Relaxed surfaces of Sc5In2Bi2 (Cmce)

Miller indices refer to the conventional cell with roughly a = 14.9 Å, b = 7.8 Å, c = 7.8 Å. A slab's termination, or an adsorbate's site, needn't be the most stable one. Unless it was free, the lattice is the bulk crystal's, which may come from another functional.

A (100) slab (8 Bi, 8 In and 20 Sc atoms, net moment 3.6 μB), relaxed in r2SCAN:
36
Lattice="7.7551 0 0 0 7.761 0 0 0 28.4479" pbc="T T F"
Bi 0 0 7.413
Bi 3.878 3.88 7.413
Sc 2.501 1.38 8.556
Sc 6.379 2.5 8.556
Sc 1.376 5.261 8.556
Sc 5.254 6.381 8.556
Sc 0 0 10.519
In 4.886 1.007 10.509
In 1.008 2.874 10.509
Sc 3.878 3.88 10.519
In 6.747 4.887 10.509
In 2.869 6.754 10.509
Sc 2.577 1.296 12.468
Sc 6.454 2.585 12.468
Sc 1.301 5.176 12.468
Sc 5.178 6.465 12.468
Bi 0 0 13.563
Bi 3.878 3.88 13.563
Bi 3.878 0 14.885
Bi 0 3.88 14.885
Sc 6.454 1.296 15.98
Sc 2.577 2.585 15.98
Sc 5.178 5.176 15.98
Sc 1.301 6.465 15.98
Sc 3.878 0 17.929
In 1.008 1.007 17.939
In 4.886 2.874 17.939
Sc 0 3.88 17.929
In 2.869 4.887 17.939
In 6.747 6.754 17.939
Sc 6.379 1.38 19.892
Sc 2.501 2.5 19.892
Sc 5.254 5.261 19.892
Sc 1.376 6.381 19.892
Bi 3.878 0 21.035
Bi 0 3.88 21.035
